Relaxed crystal structures

HfFeCu2 (Fm-3m), relaxed in r2SCAN:
{"group": "Fm-3m", "cell": {"a": 6.116}, "sites": [["Hf", "4a", 0, 0, 0], ["Fe", "4b", 0.5, 0.5, 0.5], ["Cu", "8c", 0.25, 0.25, 0.25]]}

HfFeCu2 (R3m), relaxed in r2SCAN:
{"group": "R3m", "cell": {"a": 4.856, "c": 24.311}, "sites": [["Fe", "9b", 0.5002, 0.4998, 0], ["Cu", "9b", 0.5013, 0.4987, 0.5012], ["Hf", "3a", 0, 0, 0.0566], ["Hf", "3a", 0, 0, 0.9339], ["Hf", "3a", 0, 0, 0.4443], ["Cu", "3a", 0, 0, 0.5665], ["Cu", "3a", 0, 0, 0.2491], ["Cu", "3a", 0, 0, 0.7517]]}

HfFeCu2 (Pmmn), relaxed in r2SCAN:
{"group": "Pmmn", "origin": 1, "cell": {"a": 5.297, "b": 4.382, "c": 4.782}, "sites": [["Hf", "2a", 0, 0, 0.6476], ["Fe", "2b", 0, 0.5, 0.315], ["Cu", "4f", 0.2487, 0, 0.1495]]}

HfFeCu2 (R3m), relaxed in r2SCAN:
{"group": "R3m", "cell": {"a": 4.894, "c": 119.693}, "sites": [["Fe", "9b", 0.4997, 0.5003, 0], ["Fe", "9b", 0.5, 0.5, 0.7008], ["Fe", "9b", 0.5001, 0.4999, 0.4017], ["Fe", "9b", 0.5011, 0.4989, 0.1026], ["Cu", "9b", 0.5001, 0.4999, 0.8034], ["Cu", "9b", 0.4995, 0.5005, 0.5025], ["Cu", "9b", 0.499, 0.501, 0.2014], ["Cu", "9b", 0.4988, 0.5012, 0.9004], ["Cu", "9b", 0.4978, 0.5022, 0.5993], ["Cu", "9b", 0.4988, 0.5012, 0.299], ["Hf", "3a", 0, 0, 0.0127], ["Hf", "3a", 0, 0, 0.9875], ["Hf", "3a", 0, 0, 0.7136], ["Hf", "3a", 0, 0, 0.6881], ["Hf", "3a", 0, 0, 0.4144], ["Hf", "3a", 0, 0, 0.3889], ["Hf", "3a", 0, 0, 0.1147], ["Hf", "3a", 0, 0, 0.0897], ["Hf", "3a", 0, 0, 0.792], ["Hf", "3a", 0, 0, 0.4908], ["Hf", "3a", 0, 0, 0.1895], ["Hf", "3a", 0, 0, 0.8884], ["Hf", "3a", 0, 0, 0.5872], ["Hf", "3a", 0, 0, 0.2855], ["Hf", "3a", 0, 0, 0.3119], ["Cu", "3a", 0, 0, 0.8162], ["Cu", "3a", 0, 0, 0.5148], ["Cu", "3a", 0, 0, 0.2137], ["Cu", "3a", 0, 0, 0.9126], ["Cu", "3a", 0, 0, 0.6117], ["Fe", "3a", 0, 0, 0.3505], ["Fe", "3a", 0, 0, 0.0512], ["Fe", "3a", 0, 0, 0.752], ["Cu", "3a", 0, 0, 0.4531], ["Cu", "3a", 0, 0, 0.1528], ["Cu", "3a", 0, 0, 0.8518], ["Cu", "3a", 0, 0, 0.5508], ["Cu", "3a", 0, 0, 0.2498], ["Cu", "3a", 0, 0, 0.9491], ["Cu", "3a", 0, 0, 0.6495]]}

HfFeCu2 (P-1), relaxed in r2SCAN:
{"group": "P-1", "cell": {"a": 4.8, "b": 4.804, "c": 16.55, "alpha": 83.74, "beta": 93.88, "gamma": 120.02}, "sites": [["Cu", "1a", 0, 0, 0], ["Hf", "2i", 0.3366, 0.655, 0.0357], ["Fe", "2i", 0.8436, 0.6243, 0.1267], ["Fe", "2i", 0.3469, 0.1275, 0.1249], ["Fe", "2i", 0.8435, 0.1285, 0.1251], ["Hf", "2i", 0.3576, 0.5931, 0.2237], ["Cu", "2i", 0.0196, 0.9094, 0.2567], ["Cu", "2i", 0.6917, 0.255, 0.2563], ["Cu", "2i", 0.3312, 0.2206, 0.37], ["Cu", "2i", 0.6556, 0.8702, 0.3701], ["Hf", "2i", 0.9931, 0.5348, 0.4014], ["Cu", "1h", 0.5, 0.5, 0.5], ["Cu", "1b", 0, 0, 0.5], ["Cu", "1f", 0.5, 0, 0.5]]}

HfFeCu2 (P1), relaxed in r2SCAN:
{"group": "P1", "cell": {"a": 4.842, "b": 4.85, "c": 40.645, "alpha": 90.08, "beta": 89.94, "gamma": 119.96}, "sites": [["Fe", "1a", 0.5, 0, 0], ["Fe", "1a", 0.0034, 0.5028, 0.0005], ["Fe", "1a", 0.4998, 0.502, 0.0006], ["Fe", "1a", 0.8354, 0.6713, 0.101], ["Fe", "1a", 0.3316, 0.1674, 0.1011], ["Fe", "1a", 0.8353, 0.1677, 0.1011], ["Fe", "1a", 0.4993, 0.0006, 0.2028], ["Fe", "1a", 0.0027, 0.5041, 0.2027], ["Fe", "1a", 0.4993, 0.5044, 0.2027], ["Fe", "1a", 0.8333, 0.672, 0.3038], ["Fe", "1a", 0.3312, 0.1699, 0.3033], ["Fe", "1a", 0.8341, 0.1692, 0.3033], ["Fe", "1a", 0.6676, 0.3351, 0.0503], ["Fe", "1a", 0.6673, 0.3359, 0.1519], ["Fe", "1a", 0.6668, 0.3368, 0.2535], ["Hf", "1a", 0.001, 0.002, 0.0368], ["Hf", "1a", -0.0054, 0.0015, 0.9603], ["Hf", "1a", 0.3346, 0.6691, 0.0636], ["Hf", "1a", 0.334, 0.6691, 0.1389], ["Hf", "1a", 0.0006, 0.0027, 0.1649], ["Hf", "1a", 0.0002, 0.0028, 0.2402], ["Hf", "1a", 0.3332, 0.67, 0.267], ["Hf", "1a", 0.3259, 0.6704, 0.3434], ["Hf", "1a", 0.6954, 0.668, 0.4147], ["Hf", "1a", 0.6918, 0.6684, 0.494], ["Hf", "1a", 0.0838, 0.6703, 0.5639], ["Hf", "1a", 0.0816, 0.6722, 0.6424], ["Hf", "1a", 0.7522, 0.0061, 0.7376], ["Hf", "1a", 0.3688, 0.0045, 0.8103], ["Hf", "1a", 0.3691, 0.0027, 0.8893], ["Cu", "1a", 0.1932, 0.6683, 0.4544], ["Cu", "1a", 0.6941, 0.1676, 0.454], ["Cu", "1a", 0.1947, 0.1687, 0.454], ["Cu", "1a", 0.5784, 0.673, 0.6039], ["Cu", "1a", 0.0738, 0.1659, 0.6046], ["Cu", "1a", 0.5819, 0.1708, 0.6044], ["Cu", "1a", 0.2459, 0.0043, 0.7014], ["Cu", "1a", 0.7479, 0.5031, 0.7012], ["Cu", "1a", 0.2505, 0.5092, 0.7013], ["Cu", "1a", 0.868, 0.0054, 0.8499], ["Cu", "1a", 0.3674, 0.5053, 0.8494], ["Cu", "1a", 0.8665, 0.5047, 0.8497], ["Cu", "1a", 0.7487, 0.0062, 0.6656], ["Cu", "1a", 0.4144, 0.3388, 0.6533], ["Cu", "1a", -0.0066, -0.0028, 0.3562], ["Cu", "1a", 0.6658, 0.3428, 0.3565], ["Cu", "1a", 0.0318, 0.3435, 0.402], ["Cu", "1a", 0.3556, -0.0077, 0.402], ["Cu", "1a", 0.0332, 0.3445, 0.5063], ["Cu", "1a", 0.358, -0.0066, 0.5063], ["Cu", "1a", 0.4165, 0.3452, 0.552], ["Cu", "1a", 0.7424, -0.0049, 0.5519], ["Cu", "1a", 0.0882, 0.6827, 0.7526], ["Cu", "1a", 0.4104, 0.3298, 0.7531], ["Cu", "1a", 0.7117, 0.6874, 0.7974], ["Cu", "1a", 0.0277, 0.3248, 0.7974], ["Cu", "1a", 0.7029, 0.6778, 0.9018], ["Cu", "1a", 0.0301, 0.3292, 0.9018], ["Cu", "1a", 0.3357, 0.6744, 0.9476], ["Cu", "1a", 0.6625, 0.3294, 0.9474]]}

HfFeCu2 (P-4m2), relaxed in r2SCAN:
{"group": "P-4m2", "cell": {"a": 4.891, "c": 27.683}, "sites": [["Hf", "1a", 0, 0, 0], ["Hf", "2g", 0, 0.5, 0.0639], ["Hf", "2f", 0.5, 0.5, 0.1269], ["Hf", "2g", 0, 0.5, 0.8089], ["Hf", "2e", 0, 0, 0.2615], ["Cu", "2g", 0, 0.5, 0.3194], ["Hf", "2f", 0.5, 0.5, 0.3804], ["Cu", "2g", 0, 0.5, 0.56], ["Hf", "1d", 0, 0, 0.5], ["Fe", "4k", 0.2501, 0.5, 0.9678], ["Fe", "4j", 0.2498, 0, 0.0961], ["Fe", "4j", 0.2462, 0, 0.8394], ["Cu", "4k", 0.2488, 0.5, 0.2245], ["Cu", "4k", 0.253, 0.5, 0.7126], ["Cu", "4j", 0.2529, 0, 0.35], ["Cu", "4j", 0.2495, 0, 0.591], ["Cu", "4k", 0.2494, 0.5, 0.4704]]}

HfFeCu2 (R3m), relaxed in r2SCAN:
{"group": "R3m", "cell": {"a": 4.865, "c": 24.587}, "sites": [["Cu", "9b", 0.5003, 0.4997, 0], ["Cu", "9b", 0.5006, 0.4994, 0.5022], ["Hf", "3a", 0, 0, 0.0615], ["Hf", "3a", 0, 0, 0.9323], ["Hf", "3a", 0, 0, 0.4482], ["Fe", "3a", 0, 0, 0.5682], ["Fe", "3a", 0, 0, 0.2506], ["Fe", "3a", 0, 0, 0.7509]]}

Hf2Cu7 (C2/m), no spin, relaxed in r2SCAN:
{"group": "C2/m", "cell": {"a": 4.736, "b": 8.302, "c": 6.462, "beta": 106.84}, "sites": [["Hf", "4i", 0.1071, 0, 0.7658], ["Cu", "2d", 0, 0.5, 0.5], ["Cu", "4f", 0.25, 0.25, 0.5], ["Cu", "8j", 0.1373, 0.3382, 0.8493]]}

Hf2Cu7 (P3m1), no spin, relaxed in r2SCAN:
{"group": "P3m1", "cell": {"a": 4.838, "c": 12.101}, "sites": [["Cu", "3d", 0.4994, 0.5006, 0], ["Cu", "3d", 0.1663, 0.8337, 0.3445], ["Cu", "3d", 0.8313, 0.1687, 0.6683], ["Hf", "1a", 0, 0, 0.1139], ["Hf", "1c", "2/3", "1/3", 0.24], ["Cu", "1b", "1/3", "2/3", 0.1736], ["Cu", "1c", "2/3", "1/3", 0.4713], ["Hf", "1b", "1/3", "2/3", 0.5486], ["Cu", "1a", 0, 0, 0.5058], ["Cu", "1b", "1/3", "2/3", 0.789], ["Hf", "1a", 0, 0, 0.8608], ["Cu", "1c", "2/3", "1/3", 0.8329]]}

HfFeCu2 (P21), relaxed in r2SCAN:
{"group": "P2_1", "cell": {"a": 8.377, "b": 4.814, "c": 16.394, "beta": 90.88}, "sites": [["Hf", "2a", 0.0691, -0.001, 0.2755], ["Hf", "2a", 0.0821, 0, 0.4651], ["Hf", "2a", 0.2464, 0.1879, 0.9014], ["Hf", "2a", 0.2536, 0.1877, 0.0991], ["Hf", "2a", 0.418, -0.0021, 0.5361], ["Hf", "2a", 0.4287, 0.9968, 0.7266], ["Fe", "2a", 0.0759, 0.5002, 0.3757], ["Fe", "2a", 0.17, 0.2485, 0.6242], ["Fe", "2a", 0.17, 0.7527, 0.623], ["Fe", "2a", 0.2504, 0.4994, 0.4998], ["Fe", "2a", 0.3242, 0.7494, 0.3759], ["Fe", "2a", 0.3239, 0.2535, 0.3744], ["Cu", "2a", 0.0022, 0.4334, 0.9979], ["Cu", "2a", 0.0778, 0.6832, 0.8699], ["Cu", "2a", 0.0834, 0.6891, 0.1298], ["Cu", "2a", 0.0984, 0.0059, 0.7555], ["Cu", "2a", 0.2394, 0.4967, 0.243], ["Cu", "2a", 0.2501, 0.6906, 0], ["Cu", "2a", 0.2608, 0.4942, 0.7564], ["Cu", "2a", 0.4029, 0.0065, 0.2445], ["Cu", "2a", 0.4167, 0.6871, 0.8704], ["Cu", "2a", 0.4224, 0.6833, 0.13], ["Cu", "2a", 0.4251, 0.4992, 0.6251], ["Cu", "2a", 0.4978, 0.4321, 0.0021]]}
